Relaxed crystal structures

Bi12RuO20 (R3), relaxed in r2SCAN:
{"group": "R3", "cell": {"a": 14.466, "c": 8.953}, "sites": [["Bi", "9b", 0.0027, -0.1535, 0.348], ["Bi", "9b", 0.009, 0.1561, -0.293], ["Bi", "9b", 0.2332, -0.062, 0.0922], ["Bi", "9b", -0.23, 0.0323, -0.0832], ["Ru", "3a", 0, 0, 0.0596], ["O", "9b", 0.1295, 0.1519, 0.5888], ["O", "9b", 0.1747, 0.459, 0.062], ["O", "9b", 0.0036, -0.3713, -0.2351], ["O", "9b", -0.3231, -0.2902, -0.3969], ["O", "3a", 0, 0, 0.3018], ["O", "9b", 0.1341, 0.2579, -0.1329], ["O", "3a", 0, 0, -0.1717], ["O", "9b", -0.0523, -0.145, 0.0763]]}

Bi2O3 (P1), relaxed in r2SCAN:
{"group": "P1", "cell": {"a": 10.325, "b": 10.311, "c": 10.314, "alpha": 90.07, "beta": 90.63, "gamma": 90.65}, "sites": [["Bi", "1a", 0.178, 0.322, 0.018], ["Bi", "1a", 0.8126, 0.6696, 0.0228], ["Bi", "1a", 0.8271, 0.3124, 0.9823], ["Bi", "1a", 0.1725, 0.6799, 0.9912], ["Bi", "1a", 0.0236, 0.182, 0.3156], ["Bi", "1a", 0.018, 0.8276, 0.6699], ["Bi", "1a", 0.9881, 0.8315, 0.3169], ["Bi", "1a", 0.9889, 0.187, 0.6764], ["Bi", "1a", 0.3137, 0.0176, 0.1852], ["Bi", "1a", 0.662, 0.0238, 0.8225], ["Bi", "1a", 0.3056, 0.9949, 0.8375], ["Bi", "1a", 0.674, 0.9801, 0.1836], ["Bi", "1a", 0.6814, 0.8253, 0.5133], ["Bi", "1a", 0.3244, 0.1805, 0.5208], ["Bi", "1a", 0.329, 0.8215, 0.5024], ["Bi", "1a", 0.6795, 0.1871, 0.4868], ["Bi", "1a", 0.5013, 0.6867, 0.818], ["Bi", "1a", 0.519, 0.3209, 0.1887], ["Bi", "1a", 0.4911, 0.3321, 0.8293], ["Bi", "1a", 0.4805, 0.6755, 0.183], ["Bi", "1a", 0.8169, 0.5223, 0.681], ["Bi", "1a", 0.1751, 0.5153, 0.324], ["Bi", "1a", 0.8167, 0.486, 0.3307], ["Bi", "1a", 0.1834, 0.4975, 0.6811], ["Bi", "1a", 0.9824, 0.9878, 0.9874], ["Bi", "1a", 0.4965, 0.5032, 0.5062], ["O", "1a", 0.1383, 0.2494, 0.4913], ["O", "1a", 0.8712, 0.7635, 0.4977], ["O", "1a", 0.872, 0.2444, 0.51], ["O", "1a", 0.1341, 0.7653, 0.5163], ["O", "1a", 0.4984, 0.1274, 0.2397], ["O", "1a", 0.4904, 0.8824, 0.7724], ["O", "1a", 0.5146, 0.8627, 0.2517], ["O", "1a", 0.514, 0.1452, 0.7545], ["O", "1a", 0.2443, 0.4969, 0.137], ["O", "1a", 0.7591, 0.4932, 0.871], ["O", "1a", 0.2398, 0.5182, 0.8741], ["O", "1a", 0.7587, 0.5104, 0.1375], ["O", "1a", 0.6302, 0.7454, 1.0042], ["O", "1a", 0.3671, 0.2632, 0.9839], ["O", "1a", 0.3592, 0.7505, 0.0209], ["O", "1a", 0.6359, 0.2518, 0.0013], ["O", "1a", 0.9913, 0.6448, 0.7478], ["O", "1a", 0.9996, 0.3725, 0.2566], ["O", "1a", 0.0138, 0.3733, 0.7463], ["O", "1a", 0.0206, 0.6404, 0.2599], ["O", "1a", 0.7368, 0.9881, 0.6389], ["O", "1a", 0.2541, 1, 0.3742], ["O", "1a", 0.7441, 0.0063, 0.3715], ["O", "1a", 0.2481, 0.0162, 0.6456], ["O", "1a", 0.2014, 0.1991, 0.1937], ["O", "1a", 0.817, 0.8103, 0.1928], ["O", "1a", 0.8185, 0.1873, 0.8102], ["O", "1a", 0.1739, 0.8293, 0.8316], ["O", "1a", 0.6773, 0.6877, 0.6876], ["O", "1a", 0.3226, 0.3305, 0.686], ["O", "1a", 0.3219, 0.6846, 0.3332], ["O", "1a", 0.6997, 0.3074, 0.308], ["O", "1a", 0.1178, 0.1133, 0.9042], ["O", "1a", 0.1049, 0.9044, 0.1254], ["O", "1a", 0.9012, 0.1238, 0.1094], ["O", "1a", 0.634, 0.3834, 0.6036], ["O", "1a", 0.3548, 0.6636, 0.6537], ["O", "1a", 0.628, 0.5954, 0.3765], ["O", "1a", 0.4118, 0.3623, 0.3785]]}

Bi16O23 (P1), no spin, relaxed in r2SCAN:
{"group": "P1", "cell": {"a": 11.713, "b": 8.23, "c": 7.506, "alpha": 90.46, "beta": 113, "gamma": 89.72}, "sites": [["Bi", "1a", 0.033, 0.19, 0.335], ["Bi", "1a", 0.5231, 0.192, 0.3537], ["Bi", "1a", 0.5012, 0.6861, 0.1265], ["Bi", "1a", 0.9979, 0.6901, 0.1254], ["Bi", "1a", 0.4964, 0.8303, 0.6267], ["Bi", "1a", 0.9981, 0.8275, 0.6278], ["Bi", "1a", 0.021, 0.3284, 0.8389], ["Bi", "1a", 0.5211, 0.3227, 0.8479], ["Bi", "1a", 0.2399, 0.5506, 0.7058], ["Bi", "1a", 0.7371, 0.5496, 0.7117], ["Bi", "1a", 0.2793, 0.0493, 0.7754], ["Bi", "1a", 0.7814, 0.0461, 0.7675], ["Bi", "1a", 0.2825, 0.469, 0.2595], ["Bi", "1a", 0.7844, 0.4599, 0.2654], ["Bi", "1a", 0.2322, -0.021, 0.219], ["Bi", "1a", 0.7414, 0.9655, 0.218], ["O", "1a", 0.1268, 0.5371, 0.9735], ["O", "1a", 0.6268, 0.5331, 0.9788], ["O", "1a", 0.3922, 0.0427, 0.5039], ["O", "1a", 0.8867, 0.0313, 0.5055], ["O", "1a", 0.3937, 0.4778, -0.0058], ["O", "1a", 0.894, 0.4786, -0.0061], ["O", "1a", 0.1224, 0.9729, 0.4873], ["O", "1a", 0.6234, 0.9785, 0.4792], ["O", "1a", 0.141, 0.5464, 0.356], ["O", "1a", 0.6452, 0.5515, 0.3619], ["O", "1a", 0.3724, 0.0605, 0.1191], ["O", "1a", 0.8794, 0.0512, 0.1192], ["O", "1a", 0.3785, 0.4583, 0.6104], ["O", "1a", 0.8774, 0.4567, 0.615], ["O", "1a", 0.1365, 0.9684, 0.8669], ["O", "1a", 0.6409, 0.9613, 0.8614], ["O", "1a", 0.649, 0.2026, 0.1992], ["O", "1a", 0.3734, 0.6953, 0.2816], ["O", "1a", 0.8745, 0.6994, 0.2833], ["O", "1a", 0.3715, 0.8116, 0.7856], ["O", "1a", 0.8689, 0.8062, 0.7855], ["O", "1a", 0.1488, 0.3127, 0.6897], ["O", "1a", 0.648, 0.3096, 0.6947]]}

Bi25RuO40 (R3), relaxed in r2SCAN:
{"group": "R3", "cell": {"a": 14.833, "c": 17.33}, "sites": [["Bi", "9b", 0.008, 0.1498, 0.1708], ["Bi", "9b", -0.0066, -0.1832, -0.1822], ["Bi", "9b", -0.2106, 0.0431, 0.0338], ["Bi", "9b", 0.2291, -0.0294, -0.0573], ["Bi", "9b", 0.0234, 0.1782, 0.6531], ["Bi", "9b", -0.039, -0.1853, 0.3547], ["Bi", "9b", -0.2337, 0.0663, 0.551], ["Bi", "9b", 0.2363, -0.0277, 0.4351], ["Bi", "3a", 0, 0, -0.0355], ["Ru", "3a", 0, 0, 0.5067], ["O", "9b", -0.1676, -0.2033, 0.2888], ["O", "9b", -0.1568, -0.4303, 0.031], ["O", "9b", -0.0419, 0.3398, -0.117], ["O", "9b", 0.3456, 0.2886, -0.2011], ["O", "9b", -0.1274, -0.1675, 0.7731], ["O", "9b", -0.1724, -0.4674, 0.5343], ["O", "9b", -0.0107, 0.3781, 0.3715], ["O", "9b", 0.3359, 0.2853, 0.2906], ["O", "3a", 0, 0, 0.1921], ["O", "9b", -0.1123, -0.2317, -0.0692], ["O", "9b", -0.1609, -0.3042, 0.4271], ["O", "9b", 0.0649, 0.1385, 0.0274], ["O", "9b", 0.0998, 0.1106, 0.5706], ["O", "9b", -0.0999, -0.104, 0.4338]]}

Bi4Ru3O12 (I-43d), relaxed in r2SCAN:
{"group": "I-43d", "cell": {"a": 10.642}, "sites": [["Bi", "16c", 0.09, 0.09, 0.09], ["Ru", "12a", 0.375, 0, 0.25], ["O", "48e", 0.0914, 0.1214, 0.2963]]}

Bi31RuO48 (R3), relaxed in r2SCAN:
{"group": "R3", "cell": {"a": 15.874, "c": 19.503}, "sites": [["Ru", "3a", 0, 0, 0.2563], ["Bi", "3a", 0, 0, -0.2559], ["Bi", "9b", -0.0021, -0.5088, 0.2503], ["Bi", "9b", 0.0048, 0.5054, -0.2491], ["Bi", "9b", -0.0966, -0.1745, 0.0777], ["Bi", "9b", 0.102, 0.1877, -0.0774], ["Bi", "9b", 0.0832, -0.3348, 0.428], ["Bi", "9b", -0.1015, 0.3246, -0.4261], ["Bi", "9b", -0.2179, 0.0108, 0.253], ["Bi", "9b", 0.2354, -0.0087, -0.2485], ["Bi", "9b", 0.2377, 0.5011, 0.244], ["Bi", "9b", -0.2441, -0.5043, -0.2477], ["O", "9b", 0.0569, -0.067, 0.31], ["O", "9b", -0.0383, 0.0894, -0.315], ["O", "9b", -0.1416, -0.6215, 0.2908], ["O", "9b", 0.1462, 0.6099, -0.2854], ["O", "9b", -0.5007, 0.0433, 0.1459], ["O", "9b", 0.4947, -0.0518, -0.145], ["O", "9b", 0.5978, 0.6591, 0.2565], ["O", "9b", -0.599, -0.6524, -0.2625], ["O", "9b", 0.1095, -0.072, -0.1898], ["O", "9b", -0.0792, 0.0683, 0.2016], ["O", "9b", 0.1375, 0.0648, 0.4409], ["O", "9b", -0.1381, -0.0649, -0.448], ["O", "9b", -0.1867, -0.3335, 0.2781], ["O", "9b", 0.1977, 0.3469, -0.2765], ["O", "9b", -0.057, 0.3557, 0.4706], ["O", "9b", 0.0372, -0.3604, -0.4707]]}
